Relaxed surfaces of MnO2 (I4/m)

Miller indices refer to the conventional cell with roughly a = 9.7 Å, c = 2.9 Å. A slab's termination, or an adsorbate's site, needn't be the most stable one. Unless it was free, the lattice is the bulk crystal's, which may come from another functional.

A (100) slab with OH added as an adsorbate (1 H, 16 Mn and 33 O atoms, net moment 1 μB), relaxed in r2SCAN+U with the first 14 atoms held:
50
Lattice="5.7255 0 0 0 9.7167 0 0 0 23.1697" pbc="T T F"
O 2.856 6.523 5.853
O 5.719 6.523 5.853
O 1.426 4.503 6.923
O 4.288 4.503 6.924
O 1.425 2.105 7.049
O 4.288 2.106 7.049
Mn 1.425 6.447 6.956
Mn 4.288 6.446 6.957
Mn 2.858 3.344 7.156
Mn 5.721 3.343 7.156
O 1.426 8.306 7.432
O 4.289 8.306 7.432
O 2.857 6.449 8.318
O 5.719 6.449 8.318
Mn 2.858 8.247 8.673
Mn 5.72 8.243 8.673
O 2.857 0.488 8.764
O 5.719 0.488 8.764
Mn 1.424 1.641 8.944
Mn 4.287 1.641 8.944
O 2.857 2.968 8.915
O 5.72 2.968 8.915
O 1.424 8.182 9.899
O 4.291 8.182 9.899
O 1.423 1.555 10.763
O 4.288 1.555 10.763
O 2.856 6.791 11.732
O 5.719 6.832 11.788
Mn 1.404 8.072 11.761
Mn 4.312 8.072 11.761
O 2.856 9.274 11.902
O 5.719 9.277 11.923
Mn 2.855 1.447 12.013
Mn 5.718 1.458 12.011
O 2.856 3.284 12.319
O 5.719 3.28 12.332
O 1.416 1.449 13.237
O 4.296 1.449 13.238
Mn 2.854 6.404 13.485
O 1.456 5.21 13.636
O 4.254 5.21 13.641
O 1.467 7.654 13.63
O 4.245 7.655 13.63
Mn 1.426 3.338 13.653
Mn 4.29 3.337 13.651
Mn 5.717 6.435 13.757
O 2.856 3.15 14.743
O 5.72 3.322 14.77
O 5.72 6.393 15.533
H 5.718 5.472 15.839

A (100) slab with O added as an adsorbate (16 Mn and 33 O atoms), relaxed in r2SCAN+U with the first 14 atoms held:
49
Lattice="5.7255 0 0 0 9.7167 0 0 0 23.1697" pbc="T T F"
O 2.856 6.523 5.853
O 5.719 6.523 5.853
O 1.426 4.503 6.923
O 4.288 4.503 6.924
O 1.425 2.105 7.049
O 4.288 2.106 7.049
Mn 1.425 6.447 6.956
Mn 4.288 6.446 6.957
Mn 2.858 3.344 7.156
Mn 5.721 3.343 7.156
O 1.426 8.306 7.432
O 4.289 8.306 7.432
O 2.857 6.449 8.318
O 5.719 6.449 8.318
O 2.856 0.482 8.722
O 5.719 0.482 8.721
Mn 2.858 8.243 8.654
Mn 5.72 8.24 8.654
Mn 1.424 1.624 8.924
Mn 4.286 1.624 8.923
O 2.857 2.952 8.92
O 5.72 2.951 8.921
O 1.424 8.22 9.899
O 4.291 8.22 9.899
O 1.427 1.44 10.752
O 4.285 1.44 10.752
O 2.857 6.811 11.617
O 5.719 6.817 11.659
Mn 1.4 8.052 11.726
Mn 4.316 8.052 11.727
Mn 2.856 1.342 11.99
Mn 5.719 1.399 12
O 2.856 9.214 11.973
O 5.719 9.228 11.975
O 2.856 3.192 12.157
O 5.719 3.209 12.211
O 1.486 5.151 13.125
O 4.224 5.151 13.132
O 1.424 1.443 13.24
O 4.289 1.442 13.24
Mn 2.853 6.332 13.334
Mn 1.483 3.36 13.44
Mn 4.23 3.359 13.44
Mn 5.717 6.213 13.497
O 1.424 7.496 13.617
O 4.287 7.496 13.616
O 2.856 3.418 14.599
O 5.72 3.801 14.699
O 5.721 5.17 15.093

A (100) slab with O added as an adsorbate (16 Mn and 33 O atoms), relaxed in r2SCAN+U with the first 14 atoms held:
49
Lattice="5.7255 0 0 0 9.7167 0 0 0 23.1697" pbc="T T F"
O 2.856 6.523 5.853
O 5.719 6.523 5.853
O 1.426 4.503 6.923
O 4.288 4.503 6.924
O 1.425 2.105 7.049
O 4.288 2.106 7.049
Mn 1.425 6.447 6.956
Mn 4.288 6.446 6.957
Mn 2.858 3.344 7.156
Mn 5.721 3.343 7.156
O 1.426 8.306 7.432
O 4.289 8.306 7.432
O 2.857 6.449 8.318
O 5.719 6.449 8.318
Mn 2.858 8.247 8.673
Mn 5.72 8.243 8.672
O 2.857 0.489 8.768
O 5.719 0.488 8.768
Mn 1.424 1.642 8.945
Mn 4.287 1.643 8.945
O 2.857 2.97 8.915
O 5.72 2.97 8.915
O 1.424 8.181 9.9
O 4.291 8.181 9.9
O 1.423 1.567 10.765
O 4.288 1.566 10.764
O 2.856 6.793 11.734
O 5.719 6.849 11.81
Mn 1.402 8.078 11.76
Mn 4.314 8.077 11.76
O 2.857 9.282 11.899
O 5.719 9.286 11.92
Mn 2.855 1.459 12.015
Mn 5.718 1.467 12.012
O 2.856 3.298 12.328
O 5.719 3.289 12.338
O 1.417 1.456 13.238
O 4.295 1.455 13.239
Mn 2.855 6.411 13.487
O 1.475 7.666 13.63
O 4.237 7.667 13.629
Mn 1.422 3.341 13.666
Mn 4.293 3.34 13.664
O 1.443 5.225 13.668
O 4.267 5.225 13.674
Mn 5.717 6.449 13.825
O 2.856 3.139 14.744
O 5.72 3.304 14.771
O 5.718 6.592 15.449

A (100) slab with O2H added as an adsorbate (1 H, 16 Mn and 34 O atoms, net moment 1 μB), relaxed in r2SCAN+U with the first 14 atoms held:
51
Lattice="5.7255 0 0 0 9.7167 0 0 0 23.1697" pbc="T T F"
O 2.856 6.523 5.853
O 5.719 6.523 5.853
O 1.426 4.503 6.923
O 4.288 4.503 6.924
O 1.425 2.105 7.049
O 4.288 2.106 7.049
Mn 1.425 6.447 6.956
Mn 4.288 6.446 6.957
Mn 2.858 3.344 7.156
Mn 5.721 3.343 7.156
O 1.426 8.306 7.432
O 4.289 8.306 7.432
O 2.857 6.449 8.318
O 5.719 6.449 8.318
Mn 2.855 8.245 8.674
Mn 5.721 8.243 8.674
O 2.859 0.487 8.759
O 5.72 0.487 8.759
Mn 1.425 1.638 8.939
Mn 4.288 1.64 8.94
O 2.857 2.967 8.914
O 5.721 2.966 8.914
O 1.424 8.188 9.911
O 4.287 8.181 9.896
O 1.429 1.541 10.757
O 4.291 1.554 10.758
Mn 4.296 8.083 11.748
O 0.011 6.841 11.776
O 2.821 6.819 11.776
Mn 1.412 8.087 11.784
O 2.859 9.285 11.912
O 5.709 9.288 11.924
Mn 2.858 1.45 12.006
Mn 0.002 1.47 12.005
O 0.026 3.294 12.274
O 2.846 3.285 12.295
O 1.435 1.475 13.238
O 4.291 1.483 13.228
O 4.276 5.224 13.318
Mn 1.443 3.377 13.626
Mn 4.298 3.381 13.567
Mn 2.873 6.438 13.586
O 4.262 7.696 13.597
O 1.427 5.248 13.696
Mn 5.665 6.43 13.66
O 1.427 7.665 13.688
O 5.701 3.282 14.708
O 2.903 3.381 14.737
O 5.138 6.2 15.466
O 3.697 6.168 15.559
H 3.533 5.222 15.769

A (100) slab with O2H added as an adsorbate (1 H, 16 Mn and 34 O atoms, net moment 1 μB), relaxed in r2SCAN+U with the first 14 atoms held:
51
Lattice="5.7255 0 0 0 9.7167 0 0 0 23.1697" pbc="T T F"
O 2.856 6.523 5.853
O 5.719 6.523 5.853
O 1.426 4.503 6.923
O 4.288 4.503 6.924
O 1.425 2.105 7.049
O 4.288 2.106 7.049
Mn 1.425 6.447 6.956
Mn 4.288 6.446 6.957
Mn 2.858 3.344 7.156
Mn 5.721 3.343 7.156
O 1.426 8.306 7.432
O 4.289 8.306 7.432
O 2.857 6.449 8.318
O 5.719 6.449 8.318
Mn 2.859 8.244 8.672
Mn 5.719 8.242 8.673
O 2.856 0.486 8.763
O 5.72 0.486 8.763
Mn 1.424 1.64 8.94
Mn 4.287 1.639 8.939
O 2.857 2.967 8.914
O 5.719 2.967 8.914
O 1.427 8.175 9.896
O 4.288 8.181 9.913
O 1.425 1.562 10.759
O 4.286 1.555 10.758
Mn 1.413 8.086 11.744
O 2.882 6.809 11.791
O 5.699 6.837 11.784
Mn 4.301 8.088 11.78
O 2.852 9.287 11.908
O 5.723 9.29 11.91
Mn 2.858 1.458 12.005
Mn 5.715 1.485 12.006
O 2.869 3.294 12.308
O 5.705 3.305 12.289
O 1.427 1.479 13.229
O 4.285 1.474 13.235
O 1.441 5.231 13.429
Mn 1.432 3.373 13.606
Mn 4.277 3.375 13.643
Mn 2.831 6.444 13.593
O 1.44 7.712 13.593
O 4.277 5.254 13.726
Mn 0.027 6.45 13.678
O 4.274 7.678 13.692
O 0.01 3.235 14.72
O 2.84 3.31 14.741
O 0.471 6.323 15.501
O 1.906 6.386 15.652
H 2.004 7.257 16.075

A (100) slab with O2H added as an adsorbate (1 H, 16 Mn and 34 O atoms, net moment 1 μB), relaxed in r2SCAN+U with the first 14 atoms held:
51
Lattice="5.7255 0 0 0 9.7167 0 0 0 23.1697" pbc="T T F"
O 2.856 6.523 5.853
O 5.719 6.523 5.853
O 1.426 4.503 6.923
O 4.288 4.503 6.924
O 1.425 2.105 7.049
O 4.288 2.106 7.049
Mn 1.425 6.447 6.956
Mn 4.288 6.446 6.957
Mn 2.858 3.344 7.156
Mn 5.721 3.343 7.156
O 1.426 8.306 7.432
O 4.289 8.306 7.432
O 2.857 6.449 8.318
O 5.719 6.449 8.318
Mn 2.858 8.247 8.671
Mn 5.721 8.242 8.671
O 2.857 0.488 8.766
O 5.72 0.487 8.765
Mn 1.424 1.641 8.944
Mn 4.287 1.641 8.945
O 2.857 2.969 8.915
O 5.72 2.968 8.916
O 1.424 8.181 9.898
O 4.291 8.182 9.899
O 1.425 1.558 10.765
O 4.287 1.556 10.765
O 2.857 6.778 11.733
O 5.718 6.828 11.771
Mn 1.402 8.065 11.752
Mn 4.313 8.068 11.754
O 2.855 9.266 11.9
O 5.72 9.271 11.922
Mn 2.855 1.432 12.014
Mn 5.719 1.473 12.015
O 5.72 3.286 12.331
O 2.857 3.271 12.353
O 1.427 1.438 13.239
O 4.286 1.437 13.24
Mn 2.851 6.384 13.486
O 1.468 7.639 13.625
O 4.24 7.649 13.63
Mn 1.438 3.324 13.677
Mn 4.277 3.323 13.671
O 1.452 5.201 13.676
O 4.264 5.203 13.682
Mn 5.712 6.437 13.746
O 2.859 3.229 14.786
O 5.722 3.152 14.756
O 5.639 6.43 15.568
O 0.25 7.683 16.108
H 5.108 8.103 16.224

A (100) slab with O2H added as an adsorbate (1 H, 16 Mn and 34 O atoms, net moment 1 μB), relaxed in r2SCAN+U with the first 14 atoms held:
51
Lattice="5.7255 0 0 0 9.7167 0 0 0 23.1697" pbc="T T F"
O 2.856 6.523 5.853
O 5.719 6.523 5.853
O 1.426 4.503 6.923
O 4.288 4.503 6.924
O 1.425 2.105 7.049
O 4.288 2.106 7.049
Mn 1.425 6.447 6.956
Mn 4.288 6.446 6.957
Mn 2.858 3.344 7.156
Mn 5.721 3.343 7.156
O 1.426 8.306 7.432
O 4.289 8.306 7.432
O 2.857 6.449 8.318
O 5.719 6.449 8.318
Mn 2.856 8.241 8.659
Mn 5.721 8.239 8.659
O 2.857 0.483 8.767
O 5.719 0.483 8.767
Mn 1.424 1.641 8.939
Mn 4.286 1.641 8.939
O 2.857 2.965 8.916
O 5.72 2.965 8.916
O 1.424 8.169 9.904
O 4.291 8.169 9.908
O 1.425 1.558 10.762
O 4.287 1.558 10.762
O 2.859 6.777 11.742
Mn 1.415 8.08 11.735
Mn 4.301 8.088 11.731
O 5.713 6.79 11.786
O 2.857 9.256 11.894
O 5.718 9.259 11.908
Mn 2.856 1.473 12.011
Mn 5.717 1.489 12.01
O 2.855 3.278 12.338
O 5.72 3.284 12.332
O 1.423 1.432 13.238
O 4.289 1.437 13.238
Mn 2.841 6.38 13.488
Mn 5.72 6.423 13.626
O 1.45 7.65 13.626
Mn 1.431 3.298 13.685
Mn 4.289 3.312 13.688
O 1.438 5.227 13.691
O 4.265 5.228 13.698
O 4.268 7.658 13.653
O 2.858 3.216 14.793
O 5.715 3.239 14.791
H 4.635 7.999 15.324
O 0.018 6.533 15.609
O 5.054 7.555 16.119

A (100) slab with O2H added as an adsorbate (1 H, 16 Mn and 34 O atoms, net moment 0.7 μB), relaxed in r2SCAN+U with the first 14 atoms held:
51
Lattice="5.7255 0 0 0 9.7167 0 0 0 23.1697" pbc="T T F"
O 2.856 6.523 5.853
O 5.719 6.523 5.853
O 1.426 4.503 6.923
O 4.288 4.503 6.924
O 1.425 2.105 7.049
O 4.288 2.106 7.049
Mn 1.425 6.447 6.956
Mn 4.288 6.446 6.957
Mn 2.858 3.344 7.156
Mn 5.721 3.343 7.156
O 1.426 8.306 7.432
O 4.289 8.306 7.432
O 2.857 6.449 8.318
O 5.719 6.449 8.318
Mn 2.856 8.241 8.66
Mn 5.722 8.239 8.659
O 2.856 0.483 8.769
O 5.719 0.483 8.768
Mn 1.423 1.641 8.94
Mn 4.286 1.641 8.94
O 2.857 2.966 8.916
O 5.72 2.965 8.916
O 1.423 8.168 9.904
O 4.292 8.166 9.91
O 1.423 1.562 10.761
O 4.286 1.562 10.762
O 2.861 6.78 11.745
Mn 1.416 8.083 11.737
Mn 4.301 8.093 11.732
O 5.713 6.79 11.804
O 2.857 9.259 11.89
O 5.718 9.261 11.905
Mn 2.854 1.482 12.011
Mn 5.717 1.494 12.009
O 2.853 3.284 12.335
O 5.718 3.287 12.334
O 1.42 1.436 13.237
O 4.288 1.437 13.238
Mn 2.842 6.387 13.492
Mn 5.717 6.438 13.648
O 1.453 7.665 13.624
Mn 1.425 3.303 13.691
Mn 4.283 3.309 13.686
O 1.436 5.241 13.72
O 4.262 5.241 13.699
O 4.266 7.675 13.662
O 2.855 3.213 14.794
O 5.716 3.246 14.794
H 4.688 8.106 15.234
O 0.02 6.627 15.605
O 5.158 7.73 16.047

A (100) slab with O2H added as an adsorbate (1 H, 16 Mn and 34 O atoms, net moment 1 μB), relaxed in r2SCAN+U with the first 14 atoms held:
51
Lattice="5.7255 0 0 0 9.7167 0 0 0 23.1697" pbc="T T F"
O 2.856 6.523 5.853
O 5.719 6.523 5.853
O 1.426 4.503 6.923
O 4.288 4.503 6.924
O 1.425 2.105 7.049
O 4.288 2.106 7.049
Mn 1.425 6.447 6.956
Mn 4.288 6.446 6.957
Mn 2.858 3.344 7.156
Mn 5.721 3.343 7.156
O 1.426 8.306 7.432
O 4.289 8.306 7.432
O 2.857 6.449 8.318
O 5.719 6.449 8.318
Mn 2.856 8.245 8.673
Mn 5.722 8.243 8.673
O 2.859 0.486 8.756
O 5.72 0.486 8.755
Mn 1.425 1.636 8.938
Mn 4.288 1.638 8.939
O 2.857 2.965 8.915
O 5.721 2.965 8.915
O 1.424 8.19 9.91
O 4.287 8.183 9.895
O 1.43 1.531 10.756
O 4.293 1.545 10.757
Mn 4.294 8.078 11.745
O 0.011 6.838 11.764
O 2.82 6.817 11.764
Mn 1.411 8.081 11.782
O 2.859 9.279 11.916
O 5.709 9.281 11.928
Mn 2.859 1.441 12.005
Mn 0.004 1.459 12.003
O 0.032 3.284 12.267
O 2.845 3.276 12.287
O 1.437 1.469 13.24
O 4.293 1.479 13.228
O 4.278 5.214 13.268
Mn 1.444 3.373 13.618
Mn 4.302 3.377 13.552
Mn 2.872 6.422 13.571
Mn 5.661 6.412 13.644
O 4.26 7.678 13.596
O 1.425 5.236 13.668
O 1.425 7.647 13.683
O 5.699 3.298 14.701
O 2.911 3.4 14.733
O 5.108 6.135 15.444
O 3.669 6.072 15.518
H 3.5 5.101 15.628

A (100) slab (16 Mn and 32 O atoms), relaxed in r2SCAN+U with the first 14 atoms held:
48
Lattice="5.7255 0 0 0 9.7167 0 0 0 23.1697" pbc="T T F"
O 2.856 6.523 5.853
O 5.719 6.523 5.853
O 1.426 4.503 6.923
O 4.288 4.503 6.924
O 1.425 2.105 7.049
O 4.288 2.106 7.049
Mn 1.425 6.447 6.956
Mn 4.288 6.446 6.957
Mn 2.858 3.344 7.156
Mn 5.721 3.343 7.156
O 1.426 8.306 7.432
O 4.289 8.306 7.432
O 2.857 6.449 8.318
O 5.719 6.449 8.318
Mn 2.858 8.239 8.655
Mn 5.72 8.24 8.655
O 2.857 0.483 8.768
O 5.719 0.483 8.768
Mn 1.424 1.641 8.941
Mn 4.286 1.641 8.941
O 2.858 2.965 8.917
O 5.72 2.965 8.917
O 1.426 8.168 9.907
O 4.289 8.168 9.906
O 1.424 1.556 10.764
O 4.286 1.555 10.764
Mn 1.426 8.085 11.728
Mn 4.289 8.084 11.729
O 2.857 6.761 11.753
O 5.718 6.76 11.753
O 2.856 9.243 11.9
O 5.719 9.243 11.9
Mn 2.855 1.484 12.014
Mn 5.718 1.484 12.014
O 2.856 3.275 12.351
O 5.718 3.275 12.35
O 1.424 1.419 13.238
O 4.287 1.419 13.238
Mn 2.855 6.382 13.514
Mn 5.717 6.382 13.514
O 1.425 7.62 13.622
O 4.288 7.62 13.622
Mn 1.426 3.281 13.712
Mn 4.288 3.279 13.712
O 1.425 5.223 13.744
O 4.287 5.223 13.745
O 2.855 3.205 14.816
O 5.72 3.206 14.816
